Relaxed structures from a DFT study of a Si vacancy near the interface of Si4O5N2 on Si(001)

They can include metastable forms and reference structures, such as a clean host or a free molecule. Learned potentials proposed many of the starting structures, and made any amorphous part.

A periodic cell (H6N22O54Si153, charge +2), relaxed in r2SCAN:
235
Lattice="11.5491 0 0 0 11.5491 0 -0.5436 -0.5228 28.8671" pbc="T T T"
O 10.936 7.073 0.132
O 0.424 11.29 0.144
O 3.182 11.286 0.174
Si 10.343 11.312 0.346
Si 9.29 3.666 0.544
Si 4.791 11.151 0.504
Si 2.248 3.586 0.61
Si 5.31 3.512 0.808
Si 9.487 7.239 0.947
Si 4.627 8.146 0.884
Si 1.797 11.372 1.038
Si 2.333 7.623 1.061
O 4.954 9.713 1.402
O 5.648 7.03 1.522
Si 9.507 1.527 1.727
Si 9.649 9.42 1.752
Si 5.422 1.397 1.941
Si 1.818 5.533 2.004
Si 1.793 1.846 2.172
Si 9.359 5.346 2.24
Si 5.58 5.5 2.217
Si 1.688 9.453 2.342
Si 7.503 0.552 2.755
Si 7.768 9.686 3.051
Si 11.284 1.827 3.361
Si 11.407 5.521 3.401
Si 3.698 1.707 3.532
Si 3.636 5.499 3.522
Si 11.242 9.46 3.536
Si 7.48 5.381 3.602
Si 3.359 9.484 3.894
Si 7.513 7.611 4.683
Si 11.319 -0.076 4.771
Si 11.363 3.679 4.848
Si 11.332 7.482 4.78
Si 3.733 3.63 4.92
Si 3.717 7.444 4.885
Si 3.704 -0.082 4.994
Si 7.533 0.976 5.017
Si 7.525 3.489 5.143
Si 9.415 7.638 6.14
Si 5.678 0.052 6.229
Si 9.426 0.078 6.172
Si 1.751 3.672 6.211
Si 1.701 7.575 6.18
Si 5.663 7.649 6.179
Si 1.665 11.429 6.201
Si 9.512 3.776 6.328
Si 5.574 3.751 6.378
Si 1.707 9.512 7.53
Si 5.65 9.6 7.517
Si 9.402 9.614 7.473
Si 1.743 1.786 7.602
Si 1.751 5.639 7.557
Si 5.626 5.744 7.607
Si 9.431 5.747 7.591
Si 5.558 1.842 7.722
Si 9.52 1.864 7.693
Si 3.663 9.564 8.847
Si 3.673 5.71 8.943
Si 11.378 5.717 8.942
Si 7.536 9.554 8.917
Si 11.335 9.568 8.88
Si -0.124 1.803 9.021
Si 3.628 1.794 9.005
Si 7.537 1.807 8.983
Si 7.532 5.693 8.976
Si 3.646 -0.142 10.32
Si 7.524 -0.113 10.349
Si 3.666 3.747 10.29
Si 7.519 3.738 10.299
Si -0.149 3.761 10.306
Si 7.527 7.646 10.294
Si -0.173 7.672 10.273
Si 3.653 7.675 10.261
Si -0.156 -0.131 10.354
Si 5.591 3.73 11.646
Si 9.447 3.688 11.621
Si 5.577 7.711 11.62
Si 9.464 7.657 11.635
Si 1.767 -0.148 11.732
Si 5.561 -0.126 11.683
Si 9.459 -0.118 11.702
Si 1.771 3.726 11.674
Si 1.744 7.638 11.667
Si 9.483 5.66 12.845
Si 5.528 5.742 12.856
Si 5.558 1.797 13.028
Si 1.748 5.658 12.979
Si 1.747 1.797 13.075
Si 9.448 1.802 13.065
Si 1.805 9.502 13.125
Si 9.449 9.532 13.094
Si 5.611 9.56 13.133
Si 7.513 5.807 14.046
Si -0.219 5.475 14.262
Si 3.689 5.718 14.324
Si 7.48 1.752 14.388
Si -0.158 9.449 14.423
Si -0.183 1.736 14.456
Si 3.673 1.844 14.454
Si 7.553 9.655 14.529
Si 3.716 9.489 14.557
Si 7.32 3.885 15.286
Si -0.133 7.393 15.543
Si 7.52 7.576 15.596
Si -0.19 -0.21 15.826
Si 3.731 -0.07 15.836
Si -0.266 3.64 15.844
Si 3.607 3.842 15.752
Si 3.729 7.503 15.899
Si 7.615 0.012 16.069
Si 9.059 3.872 16.751
Si 5.622 4.462 16.812
Si 9.476 7.105 16.778
Si 1.675 6.897 16.945
Si 1.742 0.189 17.044
Si 5.774 6.816 16.956
H 1.719 1.688 17.053
Si 1.703 4.387 17.084
Si 5.574 -0.027 17.331
N 9.281 5.445 17.395
Si 9.671 -0.03 17.493
O 8.297 2.773 17.781
O 1.347 7.862 18.236
O 5.361 10.116 18.213
N 5.646 1.352 18.448
O 6.041 3.961 18.353
N 9.763 7.641 18.416
O 10.236 1.123 18.543
O 6.276 6.983 18.508
O 9.448 10.238 18.464
Si 6.9 2.604 18.623
O 1.995 3.701 18.553
Si 9.702 6.008 18.936
Si 1.844 -0.058 19.38
O 11.14 5.441 19.427
Si 9.371 8.938 19.428
N 3.56 -0.107 19.624
O 3.408 8.663 19.553
Si 4.423 9.933 19.556
Si 1.8 8.375 19.696
Si 4.538 1.317 19.816
Si 7.133 7.046 19.886
Si 10.869 1.319 20.046
N 1.046 1.482 19.958
Si 1.926 3.03 20.038
N 7.79 8.648 20.027
O 7.408 2.301 20.12
N 8.479 5.899 20.102
N 1.182 9.989 20.069
N 3.48 2.513 20.597
O 1.35 7.094 20.677
O 7.551 -0.325 20.828
Si 0.444 5.689 20.794
O 10.359 9.02 20.762
O 5.4 9.688 20.82
O 10.602 -0.008 20.921
O 10.152 2.501 20.898
H 6.141 6.801 20.933
O 1.324 4.288 20.967
Si 7.002 9.722 21.084
Si -0.116 10.184 21.186
Si 7.048 1.166 21.25
N 5.367 1.15 21.369
Si 9.007 5.608 21.702
N 10.738 5.827 21.996
H 2.898 0.492 22.1
Si 3.872 1.588 22.097
O 8.608 4.13 22.219
Si 9.254 2.654 22.263
O 8.007 1.627 22.467
O 8.107 6.658 22.544
O 7.291 9.23 22.619
O 0.51 10.33 22.684
O 5.635 7.342 23.332
Si 7.218 7.762 23.298
O 10.189 2.43 23.561
O 3.92 2.003 23.682
H 1.266 4.647 23.658
Si 10.958 6.077 23.682
O 10.811 7.653 24.067
Si 0.973 10.833 24.176
H 7.034 4.349 24.264
N 0.851 5.35 24.256
O 3.199 7.988 24.303
O 2.479 -0.122 24.387
O 9.651 5.451 24.436
Si 4.685 7.413 24.634
O 0.015 0.489 24.658
Si 3.555 0.972 24.927
Si 10.429 1.597 24.918
N 7.827 7.666 24.906
N 7.103 4.876 25.125
N 0.854 9.414 25.129
O 4.593 5.936 25.342
Si 8.38 6.002 25.271
Si 10.885 8.671 25.326
O 4.886 0.182 25.411
O 9.752 9.821 25.361
O 9.108 0.833 25.475
Si 2.162 8.401 25.504
N 5.362 8.503 25.78
Si 1.334 5.445 25.903
O 10.878 2.651 26.05
Si 7.036 8.722 26.02
N 7.225 10.446 26.019
Si 5.73 5.058 26.121
Si 8.852 10.931 26.134
O 3.029 1.851 26.192
O 1.747 6.982 26.172
O 2.492 4.395 26.327
Si 5.877 -0.2 26.645
O 2.937 9.232 26.643
N 5.112 3.567 26.715
O 10.827 7.839 26.721
N 8.849 6.038 26.911
Si 3.415 3.234 26.974
N -0.008 5.147 26.957
Si 4.436 8.945 27.123
O 6.383 1.163 27.375
Si -0.38 3.518 27.36
Si 10.446 6.397 27.372
O 6.265 5.857 27.458
O 7.404 8.249 27.546
O 9.228 10.956 27.721
Si 6.114 2.695 27.859
Si 7.604 6.662 27.916
N 5.044 10.391 27.851
O 0.858 2.802 28.114
O 4.392 7.715 28.175
O 7.562 3.286 28.294
O 10.046 3.459 28.515
H 1.334 7.319 28.54
N 3.273 3.108 28.742

A periodic cell (H6N22O54Si153, net moment 2 μB), relaxed in r2SCAN:
235
Lattice="11.5491 0 0 0 11.5491 0 -0.5436 -0.5228 28.8671" pbc="T T T"
O 10.95 7.048 0.132
O 3.174 11.344 0.121
O 0.43 11.271 0.16
Si 10.35 11.274 0.387
Si 4.778 11.168 0.459
Si 2.252 3.588 0.644
Si 9.293 3.652 0.571
Si 5.31 3.483 0.838
Si 4.617 8.128 0.814
Si 9.512 7.271 0.966
Si 1.815 11.357 1.043
Si 2.331 7.644 1.063
O 4.942 9.705 1.252
O 5.628 6.993 1.436
Si 9.5 1.503 1.749
Si 9.677 9.416 1.823
Si 5.44 1.361 1.953
Si 1.833 5.55 2.02
Si 1.804 1.834 2.186
Si 9.36 5.359 2.242
Si 5.575 5.5 2.207
Si 1.803 9.473 2.398
Si 7.51 0.46 2.774
Si 7.633 9.566 2.917
Si 11.29 1.822 3.373
Si 11.41 5.539 3.412
Si 3.65 5.534 3.547
Si 11.325 9.465 3.507
Si 3.711 1.684 3.553
Si 7.474 5.412 3.603
Si 3.611 9.485 3.814
Si 7.515 7.654 4.673
Si 11.324 -0.084 4.779
Si 11.355 3.685 4.849
Si 11.347 7.503 4.793
Si 3.727 3.635 4.914
Si 3.678 7.472 4.926
Si 7.514 0.996 5.009
Si 3.67 11.442 5.013
Si 7.504 3.498 5.138
Si 9.404 7.639 6.131
Si 1.667 -0.098 6.219
Si 5.654 0.079 6.227
Si 9.413 0.092 6.161
Si 1.744 3.675 6.218
Si 1.703 7.54 6.207
Si 5.655 7.643 6.172
Si 9.496 3.789 6.325
Si 5.561 3.771 6.386
Si 1.699 9.51 7.522
Si 5.643 9.608 7.502
Si 9.394 9.62 7.461
Si 1.715 1.791 7.617
Si 1.722 5.632 7.584
Si 5.611 5.758 7.616
Si 9.434 5.759 7.593
Si 5.546 1.856 7.725
Si 9.509 1.87 7.686
Si 3.655 9.568 8.839
Si 7.527 9.561 8.908
Si 11.329 9.572 8.872
Si -0.144 1.823 9.035
Si 3.613 1.806 9.006
Si 7.528 1.82 8.983
Si 3.658 5.711 8.952
Si 7.525 5.697 8.974
Si 11.36 5.701 8.968
Si -0.17 -0.126 10.349
Si 3.637 -0.137 10.313
Si 7.514 -0.107 10.342
Si 7.511 3.744 10.303
Si -0.175 3.761 10.334
Si 3.655 3.751 10.3
Si -0.183 7.677 10.272
Si 3.642 7.682 10.26
Si 7.52 7.653 10.288
Si 5.582 3.736 11.649
Si 9.428 3.69 11.64
Si 5.569 7.714 11.615
Si 9.454 7.662 11.634
Si 1.756 -0.142 11.727
Si 5.551 -0.12 11.678
Si 9.448 -0.115 11.701
Si 1.758 3.729 11.682
Si 1.733 7.645 11.666
Si 5.524 5.749 12.858
Si 9.47 5.666 12.851
Si 5.55 1.8 13.028
Si 1.741 5.664 12.98
Si 1.737 1.8 13.077
Si 9.433 1.8 13.072
Si 1.795 9.508 13.123
Si 9.439 9.535 13.093
Si 5.603 9.565 13.128
Si 7.504 5.814 14.052
Si -0.228 5.483 14.26
Si 3.683 5.723 14.323
Si 7.467 1.754 14.392
Si -0.167 9.454 14.422
Si -0.193 1.739 14.456
Si 3.665 1.846 14.452
Si 7.544 9.657 14.528
Si 3.708 9.492 14.554
Si 7.314 3.889 15.29
Si -0.139 7.398 15.544
Si 7.513 7.582 15.604
Si -0.2 -0.207 15.829
Si 3.727 -0.068 15.834
Si -0.273 3.644 15.841
Si 3.602 3.844 15.752
Si 3.725 7.507 15.899
Si 7.608 0.012 16.07
Si 9.054 3.876 16.749
Si 5.615 4.464 16.815
Si 9.472 7.11 16.778
Si 1.671 6.897 16.938
Si 1.736 0.191 17.04
Si 5.768 6.817 16.958
H 1.716 1.689 17.065
Si 1.696 4.388 17.077
Si 5.57 -0.027 17.326
N 9.278 5.449 17.398
Si 9.662 -0.029 17.494
O 8.295 2.781 17.791
O 1.345 7.856 18.238
O 5.359 10.117 18.217
N 5.642 1.352 18.45
O 6.033 3.961 18.361
N 9.764 7.642 18.421
O 6.271 6.982 18.515
O 9.445 10.241 18.475
O 10.226 1.123 18.553
Si 6.896 2.606 18.623
O 1.987 3.704 18.552
Si 9.702 6.009 18.934
Si 1.839 -0.059 19.371
O 11.14 5.441 19.43
Si 9.369 8.937 19.431
N 3.555 -0.109 19.626
O 3.405 8.662 19.557
Si 4.42 9.933 19.556
Si 1.796 8.373 19.695
Si 4.534 1.316 19.813
Si 7.134 7.041 19.888
N 1.04 1.481 19.959
Si 1.921 3.029 20.032
N 7.788 8.646 20.03
Si 10.864 1.317 20.051
O 7.403 2.298 20.122
N 8.48 5.894 20.102
N 1.178 9.987 20.063
N 3.474 2.513 20.592
O 1.349 7.093 20.68
O 7.544 -0.327 20.834
Si 0.442 5.687 20.798
O 10.358 9.019 20.768
O 5.395 9.687 20.821
O 10.601 -0.012 20.926
O 10.15 2.494 20.913
H 6.143 6.794 20.935
O 1.322 4.286 20.968
Si 6.998 9.718 21.088
Si -0.113 10.181 21.187
Si 7.041 1.165 21.252
N 5.36 1.151 21.368
Si 9.009 5.605 21.704
N 10.739 5.821 21.999
H 2.893 0.492 22.094
Si 3.862 1.591 22.095
O 8.605 4.126 22.219
Si 9.25 2.65 22.277
O 7.998 1.625 22.47
O 8.111 6.664 22.53
O 7.284 9.226 22.62
O 0.527 10.331 22.676
O 5.64 7.32 23.318
Si 7.219 7.754 23.301
O 10.175 2.424 23.578
O 3.9 2.019 23.671
H 1.227 4.6 23.675
Si 10.957 6.07 23.69
O 10.816 7.647 24.067
Si 0.984 10.829 24.176
H 7.033 4.349 24.273
N 0.85 5.339 24.255
O 3.204 7.967 24.282
O 2.486 -0.116 24.383
O 9.641 5.448 24.427
O 0.019 0.485 24.64
Si 4.693 7.402 24.628
Si 3.562 0.982 24.927
Si 10.44 1.593 24.938
N 7.833 7.664 24.899
N 7.105 4.875 25.133
N 0.86 9.404 25.111
O 4.605 5.933 25.344
Si 8.381 6.001 25.285
Si 10.891 8.665 25.332
O 4.913 0.204 25.365
O 9.765 9.82 25.366
O 9.133 0.826 25.51
Si 2.17 8.389 25.486
N 5.369 8.517 25.742
Si 1.336 5.432 25.908
O 10.919 2.649 26.049
Si 7.04 8.727 26.012
N 7.239 10.45 26.002
Si 5.736 5.055 26.142
O 3.042 1.851 26.194
O 1.75 6.973 26.151
Si 8.867 10.919 26.167
O 2.496 4.384 26.323
Si 5.886 -0.188 26.619
O 2.944 9.242 26.6
N 5.114 3.57 26.733
O 10.842 7.829 26.718
N 8.857 6.049 26.913
Si 3.418 3.232 27.002
N -0.008 5.138 26.952
Si 4.442 8.949 27.094
O 6.392 1.174 27.345
Si -0.372 3.51 27.379
Si 10.455 6.39 27.383
O 6.286 5.861 27.46
O 7.401 8.253 27.532
O 9.235 10.915 27.745
N 5.037 10.407 27.798
Si 6.112 2.69 27.886
Si 7.618 6.673 27.938
O 0.868 2.809 28.133
O 4.379 7.68 28.092
O 7.56 3.281 28.316
O 10.031 3.436 28.5
H 1.291 7.316 28.551
N 3.274 3.1 28.755

A periodic cell (H6N22O54Si153, charge -1, net moment 1 μB), relaxed in r2SCAN:
235
Lattice="11.5491 0 0 0 11.5491 0 -0.5436 -0.5228 28.8671" pbc="T T T"
O 0.606 11.233 0.119
O 10.882 7.31 0.194
O 3.372 11.057 0.292
Si 10.518 11.356 0.345
Si 4.99 11.152 0.548
Si 9.313 3.745 0.584
Si 2.239 3.569 0.652
Si 4.695 8.034 0.82
Si 5.261 3.377 0.854
Si 9.426 7.496 1.056
Si 2.381 7.649 1.12
Si 1.935 11.269 1.095
O 5.669 6.832 1.329
O 5.406 9.55 1.341
Si 9.613 1.593 1.684
Si 9.547 9.756 1.881
Si 5.643 1.321 2.037
Si 1.845 5.53 2.036
Si 1.905 1.783 2.179
Si 5.574 5.373 2.189
Si 9.344 5.471 2.229
Si 1.863 9.439 2.501
Si 7.77 0.061 2.581
Si 6.088 9.652 3.155
Si 11.365 1.807 3.325
Si 11.396 5.555 3.4
Si 3.801 1.615 3.541
Si 11.296 9.49 3.489
Si 7.453 5.28 3.591
Si 3.662 5.492 3.559
Si 3.777 9.411 3.868
Si 7.27 7.496 4.589
Si 11.353 -0.084 4.776
Si 7.577 0.763 4.824
Si 11.379 3.662 4.806
Si 11.261 7.511 4.769
Si 3.749 3.565 4.898
Si 7.529 3.293 4.993
Si 3.599 7.398 4.995
Si 3.664 11.398 5.046
Si 9.255 7.593 6.018
Si 9.425 0.02 6.136
Si 5.707 -0.04 6.161
Si 1.754 3.633 6.19
Si 9.477 3.7 6.242
Si 1.605 7.497 6.212
Si 5.577 7.492 6.235
Si 1.666 11.425 6.227
Si 5.62 3.649 6.319
Si 9.368 9.542 7.411
Si 9.379 5.696 7.497
Si 1.679 9.469 7.516
Si 5.63 9.513 7.484
Si 1.721 1.759 7.607
Si 9.509 1.809 7.644
Si 1.693 5.578 7.569
Si 5.598 5.605 7.622
Si 5.588 1.745 7.668
Si 3.646 9.508 8.822
Si 11.298 9.505 8.843
Si 3.637 5.621 8.937
Si 11.307 5.636 8.913
Si 7.518 9.501 8.883
Si 3.643 1.74 8.961
Si -0.152 1.772 9.007
Si 7.541 1.76 8.96
Si 7.523 5.623 8.953
Si 3.644 7.612 10.23
Si 11.352 7.608 10.236
Si -0.187 -0.184 10.318
Si 7.513 -0.165 10.32
Si 3.648 3.673 10.284
Si 7.513 3.681 10.29
Si 11.352 3.709 10.306
Si 7.521 7.59 10.261
Si 3.633 11.358 10.29
Si 9.423 3.635 11.634
Si 5.579 3.687 11.631
Si 1.727 7.583 11.631
Si 9.451 7.606 11.613
Si 5.569 7.661 11.591
Si 1.746 -0.193 11.697
Si 5.549 -0.167 11.658
Si 9.443 -0.165 11.686
Si 1.743 3.669 11.655
Si 9.471 5.616 12.839
Si 5.526 5.702 12.843
Si 5.547 1.753 13.013
Si 1.742 5.609 12.956
Si 1.724 1.747 13.058
Si 9.429 1.748 13.064
Si 1.792 9.453 13.092
Si 5.604 9.517 13.106
Si 9.439 9.483 13.075
Si 7.505 5.773 14.041
Si -0.223 5.442 14.248
Si 3.682 5.681 14.306
Si -0.197 1.695 14.448
Si 7.463 1.716 14.384
Si 3.658 1.805 14.433
Si -0.164 9.409 14.404
Si 3.707 9.45 14.532
Si 7.545 9.614 14.513
Si 7.321 3.853 15.285
Si -0.133 7.358 15.536
Si 7.52 7.541 15.596
Si 3.603 3.806 15.739
Si -0.192 -0.251 15.817
Si 3.729 -0.108 15.818
Si -0.269 3.607 15.832
Si 3.728 7.468 15.885
Si 7.612 -0.027 16.058
Si 9.062 3.851 16.745
Si 5.616 4.432 16.802
Si 9.48 7.078 16.777
Si 1.677 6.869 16.934
Si 1.742 0.156 17.031
Si 5.774 6.784 16.954
H 1.72 1.654 17.055
Si 1.699 4.36 17.067
Si 5.575 -0.059 17.315
N 9.286 5.42 17.41
Si 9.673 -0.056 17.48
O 8.301 2.752 17.782
O 1.36 7.831 18.24
O 5.359 10.091 18.216
N 5.651 1.322 18.441
O 6.034 3.932 18.351
N 9.774 7.621 18.422
O 10.241 1.106 18.53
O 1.991 3.687 18.55
O 6.283 6.953 18.514
O 9.462 10.223 18.475
Si 6.901 2.581 18.61
Si 9.709 5.989 18.943
Si 1.846 -0.077 19.367
Si 9.383 8.92 19.431
O 11.142 5.424 19.452
N 3.562 -0.126 19.629
O 3.41 8.646 19.571
Si 4.426 9.916 19.559
Si 1.8 8.355 19.698
Si 4.545 1.296 19.806
Si 7.142 7.029 19.889
Si 10.87 1.31 20.03
N 1.049 1.466 19.954
Si 1.931 3.015 20.029
N 7.798 8.635 20.025
O 7.411 2.29 20.112
N 8.492 5.891 20.117
N 1.183 9.972 20.068
N 3.49 2.502 20.581
O 1.355 7.078 20.688
O 7.557 -0.334 20.82
Si 0.45 5.672 20.817
O 10.367 9.014 20.774
O 5.409 9.676 20.821
O 10.594 -0.018 20.901
O 10.156 2.494 20.887
H 6.152 6.79 20.938
O 1.334 4.27 20.971
Si 7.013 9.712 21.082
Si 7.059 1.158 21.244
Si -0.11 10.187 21.189
N 5.377 1.139 21.359
Si 9.023 5.611 21.723
N 10.755 5.816 22.027
H 2.91 0.501 22.099
Si 3.887 1.592 22.089
O 8.617 4.127 22.223
Si 9.271 2.654 22.263
O 8.024 1.621 22.456
O 8.126 6.674 22.544
O 7.309 9.236 22.615
O 0.529 10.393 22.675
O 5.664 7.349 23.336
Si 7.245 7.773 23.317
O 10.216 2.451 23.55
O 3.954 2.028 23.66
Si 10.969 6.102 23.719
H 1.223 4.619 23.779
O 10.838 7.688 24.05
Si 1.006 10.888 24.175
H 7.077 4.373 24.335
N 0.861 5.397 24.314
O 3.23 8.014 24.288
O 2.52 -0.082 24.373
O 9.652 5.494 24.466
Si 4.716 7.446 24.646
O 0.077 0.565 24.661
Si 3.593 1.015 24.93
Si 10.487 1.672 24.942
N 7.858 7.707 24.914
N 0.881 9.456 25.096
N 7.126 4.924 25.181
Si 8.401 6.05 25.339
Si 10.909 8.719 25.308
O 9.792 9.884 25.282
O 4.928 0.231 25.407
O 4.619 5.979 25.363
O 9.181 0.895 25.502
Si 2.2 8.464 25.488
N 5.394 8.569 25.751
O 10.945 2.778 26.016
Si 1.344 5.523 25.972
Si 7.068 8.785 26.019
N 7.295 10.508 26.003
Si 8.933 10.975 26.144
O 3.047 1.917 26.158
Si 5.747 5.104 26.176
O 1.789 7.061 26.185
O 2.487 4.447 26.37
Si 5.947 -0.138 26.638
O 2.984 9.357 26.566
O 10.844 7.909 26.704
N 5.116 3.624 26.766
Si 3.42 3.277 27.012
N 0.006 5.259 27.03
N 8.863 6.127 26.968
Si 4.46 9.026 27.095
O 6.453 1.234 27.327
Si -0.381 3.613 27.384
O 6.281 5.948 27.472
Si 10.447 6.513 27.459
O 7.408 8.326 27.54
O 9.399 10.946 27.686
N 5.125 10.434 27.826
Si 6.104 2.721 27.925
Si 7.61 6.751 27.982
O 4.334 7.771 28.105
O 0.797 2.841 28.165
O 7.515 3.356 28.387
O 9.963 3.606 28.42
H 1.373 7.331 28.597
N 3.246 3.074 28.739

A periodic cell (H6N22O54Si153, charge +2), relaxed in HSE06:
235
Lattice="11.5491 0 0 0 11.5491 0 -0.5436 -0.5228 28.8671" pbc="T T T"
O 10.937 7.063 0.125
O 0.422 11.289 0.165
O 3.181 11.269 0.2
Si 10.345 11.312 0.361
Si 9.292 3.651 0.548
Si 4.788 11.135 0.519
Si 2.247 3.586 0.617
Si 5.294 3.501 0.812
Si 9.491 7.228 0.938
Si 4.624 8.142 0.905
Si 2.332 7.617 1.092
Si 1.795 11.369 1.056
O 4.956 9.705 1.428
O 5.641 7.021 1.536
Si 9.516 1.522 1.745
Si 9.66 9.41 1.746
Si 5.418 1.385 1.949
Si 1.821 5.524 2.025
Si 1.798 1.845 2.182
Si 9.367 5.339 2.239
Si 5.572 5.49 2.224
Si 1.67 9.45 2.357
Si 7.509 0.557 2.775
Si 7.806 9.685 3.079
Si 11.29 1.826 3.373
Si 11.408 5.518 3.411
Si 3.701 1.703 3.542
Si 3.637 5.492 3.537
Si 7.484 5.37 3.599
Si 11.228 9.458 3.554
Si 3.329 9.479 3.928
Si 7.522 7.591 4.697
Si 11.317 -0.074 4.781
Si 11.331 7.477 4.789
Si 3.737 3.624 4.932
Si 11.363 3.677 4.859
Si 3.722 7.435 4.896
Si 3.703 -0.078 5.009
Si 7.533 0.99 5.035
Si 7.528 3.49 5.159
Si 5.679 0.058 6.239
Si 9.429 0.084 6.182
Si 1.753 3.673 6.217
Si 1.701 7.579 6.184
Si 9.421 7.636 6.153
Si 5.667 7.652 6.186
Si 1.662 11.43 6.21
Si 9.515 3.778 6.339
Si 5.575 3.754 6.389
Si 1.707 9.515 7.536
Si 5.654 9.604 7.522
Si 9.403 9.617 7.477
Si 1.741 1.788 7.608
Si 1.753 5.642 7.561
Si 5.628 5.747 7.614
Si 9.434 5.748 7.602
Si 5.558 1.845 7.73
Si 9.521 1.867 7.701
Si 3.665 9.567 8.848
Si -0.167 5.72 8.947
Si 3.674 5.715 8.947
Si 7.539 9.556 8.922
Si 11.336 9.572 8.883
Si -0.122 1.807 9.028
Si 3.627 1.796 9.008
Si 7.538 1.809 8.987
Si 7.533 5.696 8.982
Si 3.646 -0.14 10.321
Si 7.521 3.739 10.3
Si -0.147 3.764 10.308
Si 3.667 3.75 10.29
Si 7.53 7.649 10.296
Si -0.171 7.677 10.274
Si 3.654 7.68 10.262
Si -0.155 -0.129 10.357
Si 7.526 -0.111 10.352
Si 5.592 3.732 11.642
Si 9.449 3.691 11.618
Si 5.578 7.716 11.617
Si 9.467 7.662 11.634
Si 1.768 -0.145 11.733
Si 5.562 -0.124 11.682
Si 9.461 -0.115 11.704
Si 1.773 3.731 11.673
Si 1.745 7.643 11.666
Si 5.53 5.744 12.847
Si 9.487 5.663 12.839
Si 5.56 1.8 13.024
Si 1.752 5.663 12.975
Si 1.748 1.803 13.072
Si 9.449 1.807 13.062
Si 1.805 9.505 13.125
Si 9.45 9.535 13.094
Si 5.613 9.562 13.131
Si 7.514 5.81 14.031
Si -0.216 5.481 14.255
Si 3.695 5.72 14.313
Si -0.182 1.744 14.448
Si 3.675 1.847 14.446
Si 7.48 1.755 14.38
Si -0.157 9.452 14.421
Si 7.553 9.659 14.526
Si 3.717 9.489 14.553
Si 7.325 3.892 15.274
Si -0.13 7.394 15.54
Si 7.523 7.572 15.582
Si 3.61 3.846 15.739
Si -0.191 -0.202 15.816
Si 3.729 -0.066 15.825
Si -0.265 3.649 15.834
Si 3.738 7.498 15.886
Si 7.612 0.018 16.062
Si 9.058 3.877 16.741
Si 5.625 4.465 16.795
Si 9.475 7.099 16.767
Si 5.782 6.814 16.946
Si 1.686 6.893 16.929
Si 1.741 0.209 17.027
H 1.718 1.708 17.014
Si 1.706 4.39 17.069
Si 5.567 -0.018 17.323
N 9.286 5.445 17.395
Si 9.669 -0.024 17.482
O 8.289 2.771 17.758
O 1.375 7.851 18.226
O 5.355 10.129 18.205
O 6.038 3.958 18.332
N 5.638 1.36 18.434
N 9.75 7.646 18.4
O 9.444 10.24 18.442
O 10.234 1.119 18.54
O 1.994 3.709 18.54
O 6.29 6.988 18.495
Si 6.897 2.605 18.605
Si 9.7 6.02 18.931
Si 1.846 -0.046 19.362
O 11.136 5.461 19.429
Si 9.371 8.947 19.412
Si 4.424 9.948 19.549
N 3.559 -0.096 19.611
O 3.416 8.674 19.552
Si 1.812 8.379 19.683
Si 4.535 1.328 19.803
N 1.046 1.491 19.94
Si 7.139 7.06 19.876
Si 10.873 1.316 20.038
Si 1.924 3.04 20.023
N 7.794 8.663 20.021
N 1.191 9.994 20.047
O 7.407 2.296 20.099
N 8.483 5.917 20.102
N 3.474 2.518 20.588
O 1.355 7.105 20.668
O 10.37 9.027 20.735
O 7.549 -0.319 20.845
Si 0.446 5.705 20.788
O 5.402 9.703 20.81
O 10.622 -0.011 20.913
O 10.153 2.485 20.903
H 6.143 6.821 20.922
O 1.323 4.301 20.95
Si 7.001 9.728 21.082
Si 7.042 1.176 21.237
Si -0.102 10.181 21.167
N 5.362 1.164 21.35
Si 9.012 5.619 21.699
N 10.743 5.845 21.994
H 2.899 0.492 22.088
Si 3.869 1.59 22.083
O 8.63 4.135 22.205
Si 9.252 2.652 22.259
O 7.989 1.648 22.456
O 8.098 6.652 22.546
O 7.278 9.221 22.612
O 0.524 10.315 22.668
O 5.625 7.34 23.335
Si 7.206 7.757 23.293
O 10.168 2.414 23.567
H 1.279 4.674 23.646
O 3.928 1.991 23.671
Si 10.955 6.082 23.682
O 10.805 7.653 24.079
Si 0.975 10.822 24.159
H 7.037 4.339 24.274
N 0.843 5.349 24.258
O 3.199 7.976 24.314
O 2.471 -0.114 24.377
O 9.645 5.458 24.427
O 0.002 0.467 24.633
Si 4.685 7.406 24.643
Si 3.554 0.97 24.918
Si 10.428 1.58 24.915
N 7.811 7.664 24.903
N 7.105 4.873 25.129
N 0.857 9.408 25.122
O 4.603 5.931 25.348
Si 8.376 6.007 25.262
Si 10.889 8.667 25.337
O 4.872 0.169 25.42
O 9.748 9.806 25.395
O 9.117 0.818 25.494
Si 2.16 8.39 25.508
N 5.355 8.497 25.791
Si 1.328 5.437 25.902
O 10.901 2.626 26.045
Si 7.029 8.719 26.023
N 7.22 10.442 26.034
Si 5.737 5.054 26.126
O 3.037 1.86 26.178
O 1.742 6.972 26.175
Si 8.85 10.922 26.156
O 2.487 4.393 26.331
Si 5.863 -0.208 26.652
N 5.112 3.57 26.729
O 10.844 7.828 26.726
O 2.931 9.215 26.651
N -0.017 5.132 26.949
N 8.852 6.046 26.9
Si 3.413 3.234 26.974
Si 4.429 8.935 27.135
O 6.358 1.157 27.381
Si -0.385 3.503 27.353
Si 10.448 6.389 27.366
O 6.274 5.852 27.461
O 7.402 8.243 27.545
O 9.219 10.95 27.743
Si 6.099 2.686 27.869
Si 7.61 6.66 27.907
N 5.034 10.381 27.862
O 0.843 2.806 28.135
O 4.384 7.716 28.198
O 7.54 3.265 28.331
O 10.022 3.435 28.486
H 1.336 7.303 28.569
N 3.264 3.101 28.742
